Relaxed structures from a DFT study of Si2H6 adsorbed on Mo(110) precovered with 8.9 Cl per nm²

They can include metastable forms and reference structures, such as a clean host or a free molecule. Learned potentials proposed many of the starting structures, and made any amorphous part.

A slab (Cl10H6Mo64Si2), relaxed in rev-vdW-DF2 with the first 32 atoms held:
82
Lattice="10.9074 0 0 -3.6358 10.2836 0 0 0 27.5" pbc="T T F"
Mo 0 0 6
Mo 2.727 0 6
Mo 5.454 0 6
Mo 8.181 0 6
Mo -0.909 2.571 6
Mo 1.818 2.571 6
Mo 4.545 2.571 6
Mo 7.272 2.571 6
Mo -1.818 5.142 6
Mo 0.909 5.142 6
Mo 3.636 5.142 6
Mo 6.363 5.142 6
Mo -2.727 7.713 6
Mo 0 7.713 6
Mo 2.727 7.713 6
Mo 5.454 7.713 6
Mo 0.909 1.285 8.226
Mo 3.636 1.285 8.226
Mo 6.363 1.285 8.226
Mo 9.089 1.285 8.226
Mo 0 3.856 8.226
Mo 2.727 3.856 8.226
Mo 5.454 3.856 8.226
Mo 8.181 3.856 8.226
Mo -0.909 6.427 8.226
Mo 1.818 6.427 8.226
Mo 4.545 6.427 8.226
Mo 7.272 6.427 8.226
Mo -1.818 8.998 8.226
Mo 0.909 8.998 8.226
Mo 3.636 8.998 8.226
Mo 6.363 8.998 8.226
Mo -0.892 2.574 10.426
Mo 7.284 2.562 10.446
Mo -1.817 5.141 10.438
Mo 3.62 5.153 10.417
Mo 0.013 7.703 10.397
Mo 1.819 10.282 10.438
Mo 4.549 10.269 10.428
Mo 2.708 0.025 10.503
Mo 10.893 0.01 10.517
Mo 1.818 2.565 10.476
Mo 4.546 2.56 10.492
Mo 6.372 5.145 10.491
Mo 0.927 5.163 10.467
Mo 2.712 7.689 10.467
Mo 5.459 7.715 10.477
Mo 8.151 7.723 10.503
Mo -0.038 3.812 12.499
Mo 3.666 9.05 12.498
Mo 3.66 1.267 12.621
Mo 9.098 1.287 12.623
Mo 5.403 3.893 12.565
Mo 7.294 6.414 12.621
Mo -0.892 6.471 12.647
Mo -1.77 8.965 12.551
Mo 0.873 8.965 12.646
Mo 6.401 1.329 12.662
Mo 8.153 3.809 12.66
Mo 2.769 3.875 12.673
Mo 1.814 6.429 12.66
Mo 4.538 6.38 12.672
Mo 0.863 1.312 12.872
Mo 6.324 9.037 12.868
Cl 4.963 0.258 14.541
Cl 8.677 5.518 14.542
Cl 2.539 2.265 14.598
Cl -0.623 2.49 14.598
Cl 6.53 3.093 14.611
Cl 3.074 5.527 14.619
Cl 5.975 7.137 14.598
Cl 0.502 7.347 14.605
Cl 4.723 10.062 14.586
Cl -2.802 9.695 14.657
H 3.003 8.062 16.286
H 6.45 9.123 17.293
Si 3.307 8.627 17.633
H 2.971 10.084 17.62
H 5.938 6.87 18.031
Si 5.566 8.309 18.18
H 2.436 7.946 18.638
H 5.808 8.72 19.596

A slab (Cl10H6Mo64Si2), relaxed in rev-vdW-DF2 with the first 32 atoms held:
82
Lattice="10.9074 0 0 -3.6358 10.2836 0 0 0 27.5" pbc="T T F"
Mo 0 0 6
Mo 2.727 0 6
Mo 5.454 0 6
Mo 8.181 0 6
Mo -0.909 2.571 6
Mo 1.818 2.571 6
Mo 4.545 2.571 6
Mo 7.272 2.571 6
Mo -1.818 5.142 6
Mo 0.909 5.142 6
Mo 3.636 5.142 6
Mo 6.363 5.142 6
Mo -2.727 7.713 6
Mo 0 7.713 6
Mo 2.727 7.713 6
Mo 5.454 7.713 6
Mo 0.909 1.285 8.226
Mo 3.636 1.285 8.226
Mo 6.363 1.285 8.226
Mo 9.089 1.285 8.226
Mo 0 3.856 8.226
Mo 2.727 3.856 8.226
Mo 5.454 3.856 8.226
Mo 8.181 3.856 8.226
Mo -0.909 6.427 8.226
Mo 1.818 6.427 8.226
Mo 4.545 6.427 8.226
Mo 7.272 6.427 8.226
Mo -1.818 8.998 8.226
Mo 0.909 8.998 8.226
Mo 3.636 8.998 8.226
Mo 6.363 8.998 8.226
Mo 8.165 0.001 10.428
Mo -0.893 2.571 10.427
Mo 3.621 5.153 10.409
Mo 0.014 7.701 10.409
Mo -0.006 0.018 10.481
Mo 2.71 0.026 10.503
Mo 4.563 2.545 10.502
Mo 1.815 2.571 10.465
Mo 7.279 2.553 10.482
Mo 6.366 5.147 10.488
Mo 9.079 5.14 10.45
Mo 0.917 5.168 10.467
Mo 2.719 7.687 10.467
Mo 5.465 7.715 10.451
Mo 8.178 7.707 10.489
Mo 1.821 10.282 10.466
Mo -0.049 3.809 12.503
Mo 3.684 9.046 12.504
Mo 3.637 1.285 12.61
Mo 9.092 1.286 12.641
Mo 8.152 3.831 12.637
Mo 2.759 3.881 12.648
Mo 5.404 3.888 12.559
Mo -1.767 8.967 12.56
Mo 6.393 9.025 12.636
Mo 1.815 6.428 12.655
Mo 4.546 6.395 12.669
Mo 7.272 6.427 12.652
Mo -0.912 6.458 12.674
Mo 0.879 8.969 12.651
Mo 0.856 1.3 12.879
Mo 6.416 1.271 12.877
Cl 7.914 0.1 14.587
Cl 4.779 0.257 14.583
Cl 2.495 2.311 14.583
Cl -0.637 2.485 14.593
Cl 6.446 3.13 14.65
Cl 3.112 5.538 14.594
Cl 8.623 5.562 14.586
Cl 0.513 7.303 14.607
Cl 5.917 7.302 14.578
Cl -2.81 9.723 14.653
H 3.102 8.082 16.45
H 5.43 5.16 16.925
H 5.146 8.723 17.584
Si 3.914 7.883 17.688
H 3.256 4.77 17.928
Si 4.482 5.623 17.981
H 3.113 8.357 18.856
H 5.131 5.441 19.314

A slab (Cl10H6Mo64Si2), relaxed in rev-vdW-DF2 with the first 32 atoms held:
82
Lattice="10.9074 0 0 -3.6358 10.2836 0 0 0 27.5" pbc="T T F"
Mo 0 0 6
Mo 2.727 0 6
Mo 5.454 0 6
Mo 8.181 0 6
Mo -0.909 2.571 6
Mo 1.818 2.571 6
Mo 4.545 2.571 6
Mo 7.272 2.571 6
Mo -1.818 5.142 6
Mo 0.909 5.142 6
Mo 3.636 5.142 6
Mo 6.363 5.142 6
Mo -2.727 7.713 6
Mo 0 7.713 6
Mo 2.727 7.713 6
Mo 5.454 7.713 6
Mo 0.909 1.285 8.226
Mo 3.636 1.285 8.226
Mo 6.363 1.285 8.226
Mo 9.089 1.285 8.226
Mo 0 3.856 8.226
Mo 2.727 3.856 8.226
Mo 5.454 3.856 8.226
Mo 8.181 3.856 8.226
Mo -0.909 6.427 8.226
Mo 1.818 6.427 8.226
Mo 4.545 6.427 8.226
Mo 7.272 6.427 8.226
Mo -1.818 8.998 8.226
Mo 0.909 8.998 8.226
Mo 3.636 8.998 8.226
Mo 6.363 8.998 8.226
Mo 1.815 2.572 10.339
Mo 10.897 0.008 10.406
Mo 3.639 5.148 10.413
Mo 6.358 5.139 10.399
Mo 5.461 7.716 10.358
Mo 2.726 0.008 10.51
Mo 7.278 2.542 10.499
Mo 10.003 2.545 10.455
Mo 4.546 2.584 10.486
Mo -1.795 5.115 10.47
Mo 0.918 5.15 10.478
Mo -2.696 7.717 10.466
Mo 0.039 7.702 10.525
Mo 2.728 7.712 10.507
Mo 4.546 10.272 10.496
Mo 5.436 0.003 10.584
Mo 1.045 1.391 12.529
Mo 2.643 3.691 12.49
Mo 4.714 6.509 12.531
Mo 6.329 8.857 12.536
Mo -0.023 3.837 12.642
Mo 8.118 3.882 12.571
Mo 7.356 6.323 12.604
Mo -1.875 8.993 12.601
Mo 9.188 1.22 12.745
Mo 6.364 1.3 12.651
Mo 5.436 3.878 12.654
Mo 1.951 6.326 12.743
Mo 0.899 9.014 12.748
Mo -0.951 6.399 12.76
Mo 3.651 8.98 12.818
Mo 3.689 1.236 12.991
H -0.492 7.936 13.618
Cl 3.698 5.127 14.325
Cl 0.001 0.028 14.353
H 7.005 6.276 14.487
Cl 7.611 0.459 14.63
Cl 2.062 2.436 14.611
Cl 9.307 3.046 14.558
Cl 0.449 5.435 14.599
Cl 5.164 7.943 14.565
Cl 5.314 2.429 14.662
Cl 2.13 8.016 14.653
Si 8.488 6.673 14.919
Cl -0.151 9.987 14.914
H -2.55 8.05 15.508
H 7.47 4.209 16.706
Si 8.437 5.336 16.876
H -1.143 4.784 17.278
H 7.946 6.223 17.976

A slab (Cl10H6Mo64Si2), relaxed in rev-vdW-DF2 with the first 32 atoms held:
82
Lattice="10.9074 0 0 -3.6358 10.2836 0 0 0 27.5" pbc="T T F"
Mo 0 0 6
Mo 2.727 0 6
Mo 5.454 0 6
Mo 8.181 0 6
Mo -0.909 2.571 6
Mo 1.818 2.571 6
Mo 4.545 2.571 6
Mo 7.272 2.571 6
Mo -1.818 5.142 6
Mo 0.909 5.142 6
Mo 3.636 5.142 6
Mo 6.363 5.142 6
Mo -2.727 7.713 6
Mo 0 7.713 6
Mo 2.727 7.713 6
Mo 5.454 7.713 6
Mo 0.909 1.285 8.226
Mo 3.636 1.285 8.226
Mo 6.363 1.285 8.226
Mo 9.089 1.285 8.226
Mo 0 3.856 8.226
Mo 2.727 3.856 8.226
Mo 5.454 3.856 8.226
Mo 8.181 3.856 8.226
Mo -0.909 6.427 8.226
Mo 1.818 6.427 8.226
Mo 4.545 6.427 8.226
Mo 7.272 6.427 8.226
Mo -1.818 8.998 8.226
Mo 0.909 8.998 8.226
Mo 3.636 8.998 8.226
Mo 6.363 8.998 8.226
Mo 10.895 0.009 10.446
Mo -0.913 2.587 10.428
Mo 1.817 2.572 10.438
Mo 3.624 5.151 10.396
Mo 0.015 7.702 10.416
Mo 5.452 7.713 10.437
Mo 4.529 10.282 10.428
Mo 2.726 0.011 10.491
Mo 5.454 0.006 10.477
Mo 4.565 2.546 10.503
Mo 7.286 2.561 10.518
Mo 6.393 5.132 10.503
Mo 9.084 5.139 10.477
Mo 0.923 5.165 10.466
Mo 2.709 7.691 10.466
Mo 8.17 7.71 10.491
Mo -0.03 3.804 12.5
Mo 3.675 9.043 12.5
Mo 3.613 1.303 12.622
Mo 9.083 1.29 12.628
Mo 2.762 3.885 12.642
Mo 5.408 3.889 12.551
Mo 4.529 6.385 12.643
Mo 7.247 6.442 12.623
Mo -1.767 8.962 12.564
Mo 0.872 1.242 12.662
Mo 1.822 6.425 12.655
Mo -0.906 6.473 12.671
Mo 0.868 8.981 12.669
Mo 6.39 9.046 12.661
Mo 6.41 1.259 12.874
Mo 8.22 3.82 12.874
Cl 2.308 2.313 14.543
Cl 5.861 7.337 14.543
Cl 7.898 0.082 14.597
Cl 4.733 0.302 14.601
Cl 9.826 2.809 14.597
Cl 3.135 5.5 14.593
Cl 8.564 5.72 14.601
Cl 0.553 7.321 14.607
Cl -2.894 9.76 14.61
Cl 6.439 3.16 14.661
H 0.849 4.721 16.607
H 2.768 8.002 16.736
H -0.402 6.474 17.722
Si 0.837 5.641 17.785
H 3.986 6.181 17.776
Si 2.746 7.011 17.854
H 0.787 4.812 19.027
H 2.761 7.761 19.147

A slab (Cl10H6Mo64Si2), relaxed in rev-vdW-DF2 with the first 32 atoms held:
82
Lattice="10.9074 0 0 -3.6358 10.2836 0 0 0 27.5" pbc="T T F"
Mo 0 0 6
Mo 2.727 0 6
Mo 5.454 0 6
Mo 8.181 0 6
Mo -0.909 2.571 6
Mo 1.818 2.571 6
Mo 4.545 2.571 6
Mo 7.272 2.571 6
Mo -1.818 5.142 6
Mo 0.909 5.142 6
Mo 3.636 5.142 6
Mo 6.363 5.142 6
Mo -2.727 7.713 6
Mo 0 7.713 6
Mo 2.727 7.713 6
Mo 5.454 7.713 6
Mo 0.909 1.285 8.226
Mo 3.636 1.285 8.226
Mo 6.363 1.285 8.226
Mo 9.089 1.285 8.226
Mo 0 3.856 8.226
Mo 2.727 3.856 8.226
Mo 5.454 3.856 8.226
Mo 8.181 3.856 8.226
Mo -0.909 6.427 8.226
Mo 1.818 6.427 8.226
Mo 4.545 6.427 8.226
Mo 7.272 6.427 8.226
Mo -1.818 8.998 8.226
Mo 0.909 8.998 8.226
Mo 3.636 8.998 8.226
Mo 6.363 8.998 8.226
Mo -0.892 2.574 10.426
Mo 7.285 2.562 10.446
Mo -1.817 5.142 10.438
Mo 3.62 5.153 10.417
Mo 0.012 7.704 10.396
Mo 1.819 10.281 10.438
Mo 4.549 10.269 10.428
Mo 2.708 0.025 10.504
Mo 10.893 0.011 10.518
Mo 1.818 2.564 10.476
Mo 4.546 2.56 10.491
Mo 6.373 5.145 10.491
Mo 0.926 5.163 10.466
Mo 2.712 7.689 10.466
Mo 5.459 7.715 10.478
Mo 8.151 7.723 10.504
Mo -0.039 3.811 12.499
Mo 3.665 9.05 12.498
Mo 3.66 1.267 12.623
Mo 9.099 1.284 12.626
Mo 5.402 3.893 12.565
Mo 7.295 6.413 12.622
Mo -0.892 6.47 12.647
Mo -1.77 8.965 12.552
Mo 0.873 8.966 12.647
Mo 6.401 1.328 12.663
Mo 8.153 3.808 12.659
Mo 2.77 3.872 12.67
Mo 1.81 6.431 12.656
Mo 4.54 6.38 12.671
Mo 0.864 1.311 12.873
Mo 6.323 9.037 12.87
Cl 4.966 0.256 14.544
Cl 8.678 5.517 14.543
Cl 2.541 2.266 14.601
Cl -0.622 2.491 14.597
Cl 6.533 3.09 14.608
Cl 3.065 5.527 14.607
Cl 5.978 7.141 14.598
Cl 0.506 7.35 14.608
Cl 4.72 10.059 14.587
Cl -2.804 9.694 14.66
H 3.13 8.03 16.5
H 5.32 4.998 16.919
Si 3.903 7.754 17.748
H 5.172 8.543 17.703
H 3.121 4.66 17.887
Si 4.377 5.466 17.978
H 3.097 8.22 18.916
H 5.004 5.221 19.312
